Relaxed structures from a DFT study of the I2 stacking fault on (0001) in a random wurtzite Ga0.833Sc0.167N alloy

They can include metastable forms and reference structures, such as a clean host or a free molecule. Learned potentials proposed many of the starting structures, and made any amorphous part.

The alloy (Ga60N72Sc12), relaxed in r2SCAN:
144
Lattice="9.7254 -5.6149 0 0 11.2299 0 0 1.8717 15.6757" pbc="T T T"
Sc 9.672 3.764 0.2
Ga 9.706 -1.876 0.27
Ga 3.334 -1.843 0.283
Ga 6.493 -1.846 0.339
Ga 4.875 0.946 0.296
Ga 8.054 0.914 0.296
Ga 1.674 0.966 0.261
Ga 3.23 3.704 0.347
Ga 6.447 3.743 0.326
Sc 1.63 6.515 0.306
Ga 8.057 6.546 0.334
Ga 4.876 6.575 0.344
N 9.712 -1.73 2.213
N 1.715 0.987 2.194
N 3.382 9.318 2.229
N 6.521 -1.862 2.304
N 4.889 0.931 2.258
N 8.066 0.944 2.257
N 3.239 3.747 2.32
N 6.461 3.718 2.284
N 9.627 3.719 2.271
N 8.014 6.486 2.285
N 4.867 6.555 2.295
N 1.626 6.601 2.415
Ga 4.913 -0.929 2.914
Ga 8.106 -0.889 2.917
Sc 0.002 1.912 2.856
Ga 3.286 1.854 2.901
Ga 6.471 1.87 2.915
Ga 9.647 1.886 2.915
Ga 8.051 4.649 2.944
Ga 1.604 4.694 2.912
Ga 4.878 4.698 2.886
Ga 3.305 7.51 2.93
Ga 6.467 7.493 2.932
Sc 1.66 10.27 2.874
N 3.241 1.732 4.845
N 1.533 4.608 4.841
N 4.942 4.745 4.826
N 4.884 -0.927 4.876
N 8.105 -0.913 4.883
N 0.032 1.857 4.932
N 6.447 1.875 4.877
N 9.576 1.933 4.855
N 8.107 4.686 4.922
N 6.524 7.519 4.923
N 3.353 7.558 4.868
N 1.629 10.264 4.956
Sc 1.588 6.581 5.428
Ga 9.69 -1.893 5.54
Ga 6.495 -1.825 5.508
Ga 4.863 0.913 5.517
Ga 8.052 0.954 5.535
Sc 3.257 3.701 5.489
Ga 6.471 3.749 5.494
Ga 4.895 6.567 5.506
Ga 8.145 6.561 5.506
Ga 0 9.356 5.534
Ga 3.284 9.377 5.543
Ga 1.629 0.891 5.561
N 6.368 3.721 7.434
N 8.221 6.581 7.442
N 9.723 -1.876 7.494
N 6.484 -1.729 7.46
N 1.661 0.91 7.525
N 4.837 0.958 7.478
N 8.087 0.964 7.505
N 1.575 6.503 7.521
N 4.761 6.495 7.463
N 0.116 9.273 7.486
N 3.269 9.335 7.501
N 3.196 3.717 7.574
Sc 6.497 7.509 8.045
Ga 4.842 -0.889 8.096
Ga 8.129 -0.912 8.116
Ga 0.061 1.872 8.131
Ga 6.444 1.898 8.096
Sc 8.127 4.638 8.093
Ga 4.803 4.662 8.141
Ga 3.175 7.448 8.108
Ga 1.662 10.265 8.145
Ga 3.242 1.866 8.173
Ga 1.595 4.66 8.159
Ga 0.004 7.449 8.159
N 4.787 -0.866 10.041
N 6.474 2.03 10.048
N 8.185 -0.996 10.073
N 0.06 1.833 10.102
N 9.688 1.849 10.134
N 3.246 1.887 10.137
N 1.595 4.639 10.119
N 4.854 4.717 10.113
N 3.112 7.414 10.067
N 6.571 7.446 10.127
N 1.62 10.272 10.13
N 8.153 4.684 10.18
Ga 8.183 -2.846 10.725
Ga 3.215 0.023 10.75
Sc 6.5 0.071 10.698
Ga 4.852 2.86 10.745
Ga 3.188 5.581 10.723
Sc 4.812 8.409 10.703
Ga 1.628 2.797 10.764
Ga 8.105 2.832 10.76
Ga 0.01 5.586 10.759
Ga 6.52 5.592 10.753
Ga 1.577 8.396 10.758
Ga 0.031 11.224 10.786
N 8.205 -2.856 12.682
N 3.256 0.02 12.721
N 9.693 -0.025 12.734
N 1.634 2.792 12.738
N 4.863 2.835 12.718
N 8.106 2.792 12.719
N 3.143 5.55 12.674
N 6.557 5.558 12.702
N 1.61 8.401 12.747
N 6.483 0.106 12.76
N 4.793 8.45 12.753
N 0.045 11.216 12.781
Ga 9.707 3.711 13.345
Ga 1.59 6.5 13.349
Ga 8.118 6.537 13.327
Sc 6.512 -1.851 13.402
Ga 1.664 0.945 13.375
Ga 4.865 0.983 13.373
Ga 8.111 0.957 13.383
Ga 0.025 3.718 13.376
Ga 3.234 3.729 13.354
Ga 6.506 3.725 13.362
Sc 4.833 6.503 13.401
Ga 3.219 9.393 13.369
N 8.095 0.929 15.339
N 1.733 0.981 15.337
N 4.914 0.974 15.334
N 9.638 3.664 15.286
N 3.282 3.754 15.319
N 6.469 3.755 15.331
N 1.627 6.421 15.304
N 7.955 6.622 15.279
N 3.316 9.418 15.32
N 9.707 -1.9 15.368
N 6.481 -1.835 15.461
N 4.821 6.559 15.471

The alloy (Ga60N72Sc12), relaxed in r2SCAN:
144
Lattice="9.7254 -5.6149 0 0 11.2299 0 1.6209 -0.9358 15.6696" pbc="T T T"
Sc 9.667 3.765 0.209
Ga 9.705 -1.877 0.273
Ga 3.333 -1.843 0.282
Ga 6.494 -1.846 0.341
Ga 4.875 0.946 0.297
Ga 8.053 0.915 0.298
Ga 1.671 0.966 0.265
Ga 6.447 3.742 0.331
Sc 1.631 6.516 0.297
Ga 8.057 6.545 0.341
Ga 4.876 6.574 0.349
Ga 3.229 3.703 0.354
N 3.384 -1.913 2.226
N 9.711 -1.731 2.215
N 1.713 0.989 2.199
N 6.522 -1.862 2.307
N 4.89 0.931 2.257
N 8.066 0.947 2.259
N 3.237 3.748 2.329
N 6.463 3.718 2.289
N 9.625 3.723 2.28
N 8.013 6.486 2.296
N 4.867 6.554 2.301
N 1.629 6.601 2.402
Sc 9.726 -3.7 2.867
Sc 1.665 -0.96 2.872
Ga 4.913 -0.928 2.912
Ga 8.108 -0.887 2.918
Ga 3.288 1.85 2.902
Ga 6.47 1.87 2.918
Ga 9.654 1.884 2.912
Ga 1.599 4.701 2.915
Ga 4.88 4.695 2.89
Ga 3.302 7.509 2.929
Ga 6.465 7.495 2.939
Ga 8.049 4.65 2.957
N 3.245 1.725 4.845
N 9.591 1.932 4.848
N 1.523 4.621 4.845
N 4.946 4.736 4.831
N 6.515 -3.706 4.935
N 9.75 -3.75 4.947
N 4.884 -0.924 4.871
N 8.107 -0.903 4.882
N 6.443 1.874 4.879
N 8.105 4.685 4.942
N 3.349 7.557 4.866
N 1.645 10.259 4.95
Ga 8.136 -4.663 5.52
Ga 6.496 -1.808 5.501
Ga 1.629 0.887 5.55
Ga 4.864 0.906 5.533
Ga 8.058 0.97 5.524
Sc 3.245 3.696 5.471
Ga 6.466 3.739 5.513
Ga 9.741 3.74 5.519
Sc 1.597 6.585 5.46
Ga 4.884 6.557 5.501
Ga 3.3 -1.857 5.554
Ga 9.684 -1.881 5.557
N 6.492 -1.692 7.444
N 8.191 -4.635 7.463
N 3.307 -1.901 7.519
N 9.705 -1.853 7.522
N 1.649 0.896 7.502
N 4.837 0.942 7.5
N 8.105 1.009 7.482
N 3.157 3.685 7.547
N 6.358 3.698 7.464
N 9.873 3.66 7.462
N 4.743 6.461 7.45
N 1.613 6.511 7.56
Sc 6.44 -3.686 7.999
Ga 9.785 -3.745 8.114
Ga 1.688 -0.974 8.127
Ga 8.107 -0.842 8.106
Ga 6.447 1.868 8.128
Ga 4.76 4.624 8.117
Sc 8.147 4.624 8.051
Ga 4.87 -0.896 8.151
Ga 3.224 1.842 8.157
Ga 9.758 1.851 8.151
Ga 1.597 4.661 8.18
Ga 3.217 7.453 8.157
N 9.814 -3.809 10.074
N 6.409 -3.673 10.062
N 4.867 -0.91 10.121
N 8.097 -0.774 10.056
N 3.227 1.824 10.114
N 6.469 1.906 10.1
N 9.761 1.875 10.115
N 4.732 4.608 10.074
N 8.192 4.631 10.131
N 3.238 7.466 10.137
N 1.681 10.247 10.098
N 1.583 4.653 10.151
Ga 9.806 -5.659 10.722
Sc 8.128 -2.737 10.7
Ga 9.726 0.031 10.747
Ga 6.473 0.053 10.742
Ga 4.812 2.773 10.723
Ga 8.138 2.776 10.737
Sc 6.438 5.6 10.709
Ga 4.832 -2.776 10.75
Ga 3.246 -0.016 10.762
Ga 1.637 2.774 10.758
Ga 3.197 5.589 10.765
Ga 1.64 8.41 10.768
N 9.825 -5.664 12.68
N 4.871 -2.782 12.721
N 3.251 -0.016 12.735
N 6.481 0.028 12.714
N 9.728 -0.007 12.709
N 4.766 2.741 12.674
N 8.182 2.743 12.685
N 1.592 2.782 12.733
N 8.107 -2.699 12.762
N 3.232 5.595 12.753
N 6.416 5.636 12.76
N 1.656 8.405 12.765
Ga 3.214 3.691 13.348
Ga 9.735 3.729 13.321
Ga 1.602 6.521 13.342
Sc 8.134 -4.658 13.402
Ga 3.276 -1.864 13.37
Ga 6.485 -1.824 13.369
Ga 9.735 -1.845 13.376
Ga 1.643 0.91 13.375
Ga 4.851 0.92 13.352
Ga 8.126 0.915 13.357
Sc 6.46 3.689 13.399
Ga 4.844 6.587 13.366
N 9.717 -1.877 15.333
N 3.348 -1.828 15.333
N 6.535 -1.833 15.33
N 4.901 0.945 15.317
N 8.089 0.949 15.326
N 11.256 0.861 15.283
N 3.248 3.611 15.302
N 9.573 3.814 15.274
N 4.941 6.612 15.315
N 1.6 0.906 15.366
N 8.103 -4.644 15.462
N 6.441 3.749 15.471

The alloy (Ga60N72Sc12), relaxed in r2SCAN:
144
Lattice="9.7254 -5.6149 0 0 11.2299 0 -1.6209 -0.9358 15.6741" pbc="T T T"
Sc 9.672 3.761 0.201
Ga 8.057 -4.686 0.334
Ga 3.332 -1.846 0.283
Ga 6.493 -1.846 0.336
Ga 4.876 0.947 0.297
Ga 8.053 0.913 0.296
Ga 1.673 0.965 0.261
Ga -0.019 3.739 0.271
Ga 6.445 3.741 0.328
Sc 1.635 6.515 0.307
Ga 4.875 6.572 0.347
Ga 3.233 3.705 0.35
N 3.382 -1.913 2.229
N 1.715 0.987 2.195
N -0.015 3.885 2.214
N 8.013 -4.746 2.286
N 6.521 -1.863 2.3
N 4.89 0.933 2.257
N 8.066 0.944 2.256
N 3.239 3.749 2.325
N 6.46 3.716 2.285
N 4.865 6.552 2.299
N -0.098 9.333 2.271
N 1.628 6.6 2.417
Ga 6.466 -3.736 2.93
Sc 1.659 -0.959 2.874
Ga 4.915 -0.928 2.911
Ga 8.103 -0.89 2.915
Sc 0 1.912 2.855
Ga 3.286 1.854 2.901
Ga 6.472 1.868 2.915
Ga 8.051 4.647 2.943
Ga 1.602 4.695 2.917
Ga 4.88 4.695 2.892
Ga -0.077 7.499 2.915
Ga 3.305 7.51 2.934
N 3.24 1.735 4.846
N 1.525 4.609 4.848
N 4.948 4.738 4.835
N 6.521 -3.709 4.92
N 4.887 -0.92 4.87
N 8.098 -0.912 4.879
N 0.024 1.859 4.932
N 6.452 1.868 4.874
N 8.107 4.682 4.92
N -0.147 7.547 4.855
N 3.354 7.563 4.874
N 1.628 -0.96 4.955
Sc 1.59 6.584 5.434
Ga 8.138 -4.674 5.503
Ga 3.29 -1.839 5.538
Ga 6.492 -1.823 5.51
Ga 4.865 0.918 5.518
Ga 8.057 0.951 5.536
Ga -0.052 3.724 5.539
Sc 3.253 3.704 5.491
Ga 6.479 3.734 5.497
Ga 4.897 6.565 5.505
Ga 0.003 9.356 5.533
Ga 1.623 0.899 5.558
N 8.205 -4.663 7.437
N 6.387 3.682 7.439
N 3.283 -1.86 7.494
N 6.476 -1.729 7.464
N 1.646 0.93 7.522
N 4.84 0.972 7.478
N 8.103 0.957 7.505
N -0.037 3.743 7.495
N 1.59 6.514 7.529
N 4.763 6.485 7.46
N 0.126 9.274 7.485
N 3.191 3.729 7.578
Sc 6.489 -3.725 8.048
Ga 1.666 -0.946 8.135
Ga 4.858 -0.863 8.113
Ga 8.1 -0.902 8.143
Ga 0.031 1.875 8.126
Ga 6.465 1.857 8.124
Ga 4.834 4.638 8.122
Sc 8.132 4.624 8.096
Ga 1.565 4.657 8.139
Ga 3.194 7.489 8.087
Ga 3.237 1.874 8.166
Ga 0.013 7.452 8.166
N 3.161 7.551 10.035
N 6.552 -3.801 10.128
N 8.074 -0.952 10.119
N 1.628 -0.916 10.113
N 4.858 -0.78 10.061
N -0.014 1.835 10.094
N 3.235 1.899 10.127
N 6.525 1.874 10.094
N 1.479 4.602 10.09
N 4.967 4.629 10.083
N -0.015 7.464 10.145
N 8.163 4.633 10.183
Sc 4.863 -2.736 10.724
Ga 6.489 0.031 10.734
Ga 1.572 2.77 10.73
Ga 4.906 2.78 10.723
Sc 3.201 5.59 10.671
Ga 1.591 8.448 10.738
Ga 8.121 -2.831 10.756
Ga 0.014 -0.008 10.769
Ga 3.231 0.046 10.75
Ga 8.121 2.789 10.797
Ga -0.045 5.589 10.771
Ga 6.554 5.572 10.753
N 8.082 -2.827 12.733
N 0.017 -0.009 12.743
N 3.24 0.028 12.721
N 6.491 -0.007 12.701
N 1.526 2.742 12.68
N 4.946 2.75 12.675
N 3.178 5.64 12.726
N 6.57 5.562 12.706
N 1.634 8.446 12.713
N 4.857 -2.694 12.78
N 8.141 2.78 12.788
N -0.009 5.592 12.756
Ga 6.495 3.725 13.334
Ga 8.127 -4.703 13.375
Ga 3.238 -1.82 13.381
Ga 6.494 -1.844 13.376
Ga 1.615 0.924 13.361
Ga 4.888 0.919 13.351
Ga 8.089 0.897 13.352
Ga -0.025 3.693 13.355
Sc 3.222 3.695 13.389
Ga 1.606 6.585 13.358
Sc 4.883 6.576 13.407
Ga 0.039 9.367 13.368
N 6.475 -1.877 15.333
N 0.111 -1.828 15.332
N 3.29 -1.832 15.338
N 1.662 0.947 15.324
N 4.849 0.948 15.323
N 8.018 0.851 15.291
N 0.008 3.613 15.309
N 6.332 3.809 15.283
N 1.701 6.61 15.311
N 8.085 -4.708 15.368
N 4.858 -4.645 15.465
N 3.201 3.751 15.463

The alloy (Ga60N72Sc12), relaxed in r2SCAN:
144
Lattice="9.7254 -5.6149 0 0 11.2299 0 1.6209 0.9358 15.6653" pbc="T T T"
Sc 9.675 3.755 0.248
Ga 6.494 -1.855 0.342
Ga 9.699 -1.878 0.272
Ga 3.334 -1.849 0.281
Ga 4.879 0.944 0.298
Ga 8.06 0.909 0.286
Ga 1.671 0.96 0.262
Ga 3.233 3.708 0.342
Ga 6.449 3.742 0.331
Sc 1.631 6.514 0.344
Ga 8.051 6.541 0.333
Ga 4.875 6.575 0.353
N 9.709 -1.729 2.216
N 1.715 0.987 2.195
N 3.387 9.316 2.233
N 6.524 -1.869 2.308
N 4.892 0.927 2.258
N 8.069 0.941 2.254
N 3.243 3.749 2.322
N 6.462 3.716 2.29
N 9.629 3.721 2.305
N 8.009 6.485 2.292
N 4.871 6.554 2.306
N 1.631 6.603 2.445
Sc 9.726 -3.703 2.854
Ga 4.919 -0.931 2.917
Ga 8.105 -0.891 2.922
Ga 3.289 1.851 2.895
Ga 6.473 1.866 2.913
Ga 9.646 1.881 2.928
Ga 1.604 4.69 2.917
Ga 4.882 4.696 2.896
Ga 3.313 7.511 2.944
Sc 1.669 10.274 2.881
Ga 8.045 4.651 2.957
Ga 6.467 7.493 2.95
N 3.242 1.725 4.838
N 1.53 4.609 4.843
N 4.949 4.741 4.842
N 9.754 -3.751 4.931
N 4.891 -0.928 4.88
N 8.102 -0.913 4.89
N 6.446 1.868 4.873
N 9.578 1.933 4.86
N 8.101 4.685 4.933
N 3.361 7.558 4.883
N 6.519 7.522 4.954
N 1.631 10.267 4.956
Sc 1.592 6.583 5.431
Ga 9.69 -1.887 5.545
Ga 6.496 -1.814 5.534
Ga 4.862 0.91 5.521
Ga 8.054 0.958 5.532
Sc 3.254 3.693 5.477
Ga 6.473 3.731 5.507
Ga 9.727 3.744 5.529
Ga 4.891 6.557 5.532
Ga 8.149 6.56 5.512
Ga 3.287 9.384 5.543
Ga 1.626 0.897 5.556
N 8.232 6.581 7.446
N 9.733 -1.853 7.501
N 6.489 -1.705 7.506
N 1.648 0.922 7.514
N 4.829 0.949 7.481
N 8.104 0.978 7.488
N 6.373 3.67 7.451
N 9.843 3.668 7.474
N 1.592 6.523 7.525
N 4.751 6.468 7.507
N 3.264 9.356 7.492
N 3.187 3.697 7.551
Sc 6.498 7.509 8.009
Ga 9.784 -3.719 8.128
Ga 4.821 -0.884 8.124
Ga 8.153 -0.87 8.125
Ga 6.449 1.836 8.123
Ga 9.739 1.852 8.149
Ga 4.803 4.598 8.133
Sc 8.119 4.629 8.078
Ga 3.176 7.492 8.116
Ga 1.649 10.283 8.134
Ga 3.232 1.855 8.168
Ga 1.622 4.68 8.153
N 9.76 -3.727 10.094
N 4.728 -0.871 10.065
N 8.241 -0.867 10.074
N 6.483 1.812 10.087
N 3.218 1.856 10.127
N 9.711 1.89 10.113
N 4.866 4.531 10.086
N 1.668 4.693 10.11
N 6.562 7.445 10.069
N 3.121 7.568 10.063
N 1.569 10.319 10.106
N 8.099 4.64 10.153
Ga 9.794 -1.852 10.725
Sc 6.483 -1.81 10.658
Ga 4.833 0.95 10.744
Ga 8.128 0.953 10.742
Ga 3.237 3.702 10.746
Ga 6.491 3.666 10.732
Sc 4.815 6.527 10.667
Ga 8.156 6.525 10.704
Ga 1.589 6.561 10.728
Ga 3.169 9.397 10.736
Ga 1.615 0.934 10.754
Ga 9.718 3.739 10.754
N 8.17 6.523 12.648
N 6.407 -1.808 12.729
N 9.84 -1.82 12.685
N 1.636 0.93 12.735
N 4.859 0.935 12.71
N 8.119 0.922 12.711
N 6.487 3.62 12.685
N 3.261 3.722 12.718
N 9.728 3.727 12.717
N 1.619 6.548 12.697
N 3.204 9.376 12.718
N 4.778 6.597 12.75
Ga 9.745 0.014 13.339
Ga 4.868 2.78 13.347
Ga 8.117 2.778 13.35
Ga 9.729 5.604 13.323
Ga 1.606 8.399 13.325
Sc 8.129 -2.771 13.362
Ga 3.263 0.005 13.351
Ga 6.481 0.034 13.36
Ga 1.651 2.802 13.367
Ga 3.213 5.589 13.35
Sc 6.474 5.58 13.372
Ga 4.827 8.462 13.357
N 3.342 0.034 15.324
N 6.539 0.036 15.324
N 9.708 -0.014 15.308
N 11.274 2.73 15.276
N 4.9 2.814 15.313
N 8.093 2.819 15.321
N 3.238 5.493 15.307
N 9.594 5.669 15.281
N 4.929 8.472 15.32
N 8.099 -2.78 15.437
N 1.6 2.777 15.361
N 6.452 5.625 15.456

The alloy (Ga60N72Sc12), relaxed in r2SCAN:
144
Lattice="9.7254 -5.6149 0 0 11.2299 0 -1.6209 0.9358 15.6664" pbc="T T T"
Ga 3.341 -1.859 0.275
Ga 6.499 -1.855 0.344
Ga 4.88 0.935 0.291
Ga 8.062 0.919 0.294
Ga 1.679 0.955 0.269
Ga -0.018 3.745 0.271
Ga 3.234 3.705 0.342
Ga 6.447 3.744 0.325
Sc 9.678 3.758 0.252
Sc 1.638 6.519 0.337
Ga 8.053 6.543 0.331
Ga 4.879 6.569 0.356
N 3.391 -1.921 2.227
N 1.72 0.982 2.201
N -0.011 3.89 2.214
N 6.527 -1.868 2.309
N 4.893 0.923 2.253
N 8.071 0.945 2.259
N 3.243 3.747 2.322
N 6.46 3.716 2.286
N 8.009 6.486 2.289
N 4.871 6.551 2.308
N -0.093 9.336 2.307
N 1.634 6.603 2.438
Sc 0.003 1.912 2.845
Sc 1.674 -0.961 2.882
Ga 4.92 -0.933 2.915
Ga 8.109 -0.889 2.921
Ga 3.293 1.849 2.897
Ga 6.472 1.867 2.911
Ga 1.606 4.693 2.918
Ga 4.882 4.694 2.898
Ga -0.075 7.496 2.93
Ga 3.314 7.509 2.947
Ga 6.468 7.492 2.949
Ga 8.045 4.651 2.951
N 3.245 1.724 4.84
N 1.531 4.613 4.844
N 4.949 4.74 4.846
N 4.89 -0.929 4.878
N 8.106 -0.911 4.888
N 0.028 1.864 4.922
N 6.445 1.869 4.871
N 8.101 4.685 4.923
N -0.143 7.548 4.861
N 3.361 7.557 4.887
N 6.52 -3.708 4.954
N 1.634 10.265 4.958
Sc 1.592 6.582 5.442
Ga 8.152 -4.673 5.506
Ga 3.29 -1.846 5.549
Ga 6.499 -1.813 5.527
Ga 4.865 0.909 5.523
Ga 8.053 0.96 5.529
Ga -0.034 3.725 5.544
Sc 3.251 3.693 5.477
Ga 6.478 3.732 5.506
Ga 4.893 6.558 5.536
Ga -0.002 9.361 5.525
Ga 1.624 0.897 5.551
N 8.234 -4.656 7.438
N 6.381 3.674 7.449
N 3.268 -1.874 7.5
N 6.496 -1.7 7.495
N 1.641 0.923 7.508
N 4.835 0.946 7.484
N 8.099 0.984 7.485
N 0.007 3.756 7.502
N 1.588 6.521 7.537
N 4.754 6.469 7.516
N 0.106 9.289 7.467
N 3.177 3.695 7.551
Sc 6.509 -3.713 7.997
Ga 1.641 -0.947 8.121
Ga 4.834 -0.888 8.133
Ga 8.156 -0.864 8.114
Ga 6.449 1.844 8.13
Ga 0.05 1.891 8.136
Ga 4.8 4.589 8.12
Sc 8.117 4.637 8.105
Ga 0.006 7.476 8.144
Ga 3.176 7.488 8.124
Ga 3.23 1.846 8.156
Ga 1.613 4.676 8.169
N 6.595 -3.774 10.052
N 4.763 -0.89 10.081
N 8.256 -0.85 10.056
N 3.219 1.831 10.107
N 6.481 1.832 10.101
N 0.023 1.882 10.109
N 4.857 4.509 10.064
N 1.651 4.687 10.137
N -0.029 7.527 10.102
N 3.128 7.555 10.075
N 1.558 10.318 10.084
N 8.091 4.666 10.19
Sc 4.855 6.506 10.616
Sc 6.542 -1.816 10.679
Ga 1.611 0.926 10.739
Ga 4.838 0.943 10.745
Ga 8.124 0.963 10.735
Ga 0.045 3.749 10.744
Ga 3.233 3.674 10.727
Ga 1.565 6.579 10.724
Ga 3.162 9.403 10.708
Ga 8.15 -4.691 10.768
Ga 6.479 3.691 10.751
Ga -0.013 9.368 10.768
N 3.149 -1.809 12.663
N 1.611 0.93 12.707
N 4.873 0.919 12.712
N 8.097 0.94 12.701
N 3.244 3.622 12.682
N 0.019 3.727 12.715
N 6.469 3.724 12.716
N 4.896 6.515 12.68
N 1.52 6.608 12.684
N -0.033 9.373 12.739
N 8.124 -4.678 12.751
N 6.588 -1.818 12.759
Ga 3.233 0.023 13.339
Ga 1.624 2.775 13.342
Ga 8.084 2.791 13.329
Ga -0.029 5.598 13.332
Ga 6.48 5.606 13.325
Ga 1.588 8.457 13.335
Sc 4.862 -2.771 13.37
Ga 8.136 -2.81 13.39
Ga 0.022 0.003 13.362
Ga 6.499 0.025 13.365
Ga 4.865 2.776 13.353
Sc 3.199 5.579 13.367
N 0.107 0.03 15.332
N 3.302 0.024 15.309
N 6.47 -0.001 15.327
N 8.034 2.735 15.279
N 1.661 2.811 15.311
N 4.851 2.819 15.323
N 0.007 5.501 15.295
N 6.357 5.669 15.284
N 1.703 8.462 15.299
N 4.856 -2.778 15.443
N 8.096 -2.837 15.381
N 3.205 5.624 15.452

The alloy (Ga60N72Sc12), relaxed in r2SCAN:
144
Lattice="9.7254 -5.6149 0 0 11.2299 0 0 -1.8717 15.67" pbc="T T T"
Sc 9.672 3.758 0.244
Ga 8.054 -4.685 0.329
Ga 3.331 -1.859 0.282
Ga 6.496 -1.856 0.34
Ga 9.712 -1.877 0.274
Ga 4.879 0.941 0.297
Ga 8.06 0.913 0.288
Ga 1.678 0.956 0.26
Ga 3.236 3.707 0.337
Ga 6.446 3.751 0.331
Sc 1.625 6.515 0.34
Ga 4.876 6.575 0.347
N 3.386 -1.92 2.232
N 9.716 -1.729 2.217
N 1.719 0.984 2.193
N 8.011 -4.744 2.287
N 6.525 -1.87 2.305
N 4.893 0.926 2.258
N 8.07 0.943 2.255
N 3.245 3.748 2.318
N 6.461 3.72 2.29
N 9.629 3.721 2.301
N 4.871 6.552 2.3
N 1.63 6.602 2.442
Ga 6.467 -3.739 2.945
Sc 1.669 -0.959 2.88
Ga 4.918 -0.934 2.913
Ga 8.108 -0.891 2.917
Sc 0.004 1.91 2.85
Ga 3.29 1.851 2.895
Ga 6.473 1.868 2.912
Ga 9.647 1.882 2.928
Ga 1.607 4.69 2.918
Ga 4.881 4.696 2.897
Ga 3.314 7.507 2.944
Ga 8.045 4.652 2.954
N 3.243 1.726 4.839
N 1.532 4.61 4.844
N 4.948 4.742 4.844
N 6.52 -3.71 4.946
N 4.89 -0.929 4.876
N 8.103 -0.912 4.884
N 0.029 1.863 4.928
N 6.445 1.87 4.873
N 9.579 1.935 4.859
N 8.102 4.686 4.93
N 3.362 7.556 4.883
N 1.631 -0.963 4.955
Sc 1.591 6.583 5.431
Ga 8.148 -4.67 5.508
Ga 9.688 -1.888 5.542
Ga 3.288 -1.847 5.541
Ga 6.498 -1.817 5.523
Ga 4.862 0.908 5.52
Ga 8.054 0.958 5.53
Sc 3.252 3.693 5.481
Ga 6.475 3.733 5.508
Ga 4.894 6.56 5.533
Ga 0 9.36 5.529
Ga 1.627 0.896 5.555
N 8.23 -4.648 7.441
N 3.265 -1.876 7.491
N 6.492 -1.71 7.488
N 1.648 0.92 7.514
N 4.829 0.945 7.482
N 8.101 0.98 7.487
N 6.375 3.676 7.453
N 0 3.761 7.497
N 1.584 6.525 7.524
N 4.754 6.473 7.51
N 0.114 9.287 7.475
N 3.176 3.7 7.556
Sc 6.503 -3.718 8.02
Ga 1.651 -0.95 8.133
Ga 4.831 -0.896 8.119
Ga 8.144 -0.87 8.12
Ga 6.447 1.84 8.117
Ga 0.058 1.896 8.124
Ga 4.797 4.6 8.127
Sc 8.123 4.637 8.09
Ga 3.171 7.489 8.114
Ga 3.232 1.854 8.168
Ga 1.605 4.683 8.155
Ga 0.009 7.472 8.152
N 6.579 -3.791 10.083
N 1.582 -0.918 10.105
N 4.758 -0.902 10.058
N 8.224 -0.863 10.067
N 6.478 1.826 10.081
N 0.044 1.889 10.089
N 3.225 1.856 10.13
N 9.701 1.9 10.12
N 4.853 4.532 10.077
N 1.63 4.7 10.114
N 3.111 7.557 10.061
N 8.121 4.666 10.169
Ga 8.182 -4.684 10.742
Ga 3.184 -1.845 10.728
Sc 6.509 -1.834 10.709
Ga 1.621 0.927 10.746
Ga 4.84 0.923 10.725
Ga 8.114 0.958 10.735
Ga 3.206 3.719 10.731
Ga 6.496 3.691 10.709
Ga 0.036 3.753 10.73
Sc 4.815 6.527 10.654
Ga 1.573 6.569 10.741
Ga 0.004 9.361 10.774
N 6.529 3.7 12.65
N 8.232 -4.624 12.702
N 3.238 -1.876 12.703
N 4.873 0.82 12.679
N 1.646 0.916 12.715
N 8.096 0.928 12.704
N -0.001 3.742 12.698
N 3.146 3.793 12.691
N 1.581 6.567 12.72
N 4.782 6.602 12.728
N 6.503 -1.885 12.795
N 0.023 9.352 12.751
Ga 3.252 -0.03 13.34
Ga 9.703 -0.019 13.319
Ga 1.596 2.786 13.336
Ga 8.103 2.801 13.323
Ga 3.199 5.646 13.348
Ga 4.857 -2.785 13.373
Ga 8.134 -2.794 13.369
Ga 0.04 -0.005 13.377
Ga 6.495 -0.02 13.373
Sc 4.832 2.775 13.362
Sc 6.512 5.647 13.356
Ga 1.647 8.423 13.357
N 1.724 -2.778 15.329
N 4.911 -2.779 15.337
N 8.099 -2.822 15.331
N 9.648 -0.073 15.271
N 3.283 0.006 15.31
N 6.471 0.022 15.338
N 1.627 2.691 15.298
N 7.972 2.867 15.28
N 3.306 5.652 15.312
N 9.713 -5.644 15.369
N 4.829 2.821 15.448
N 6.48 5.644 15.432
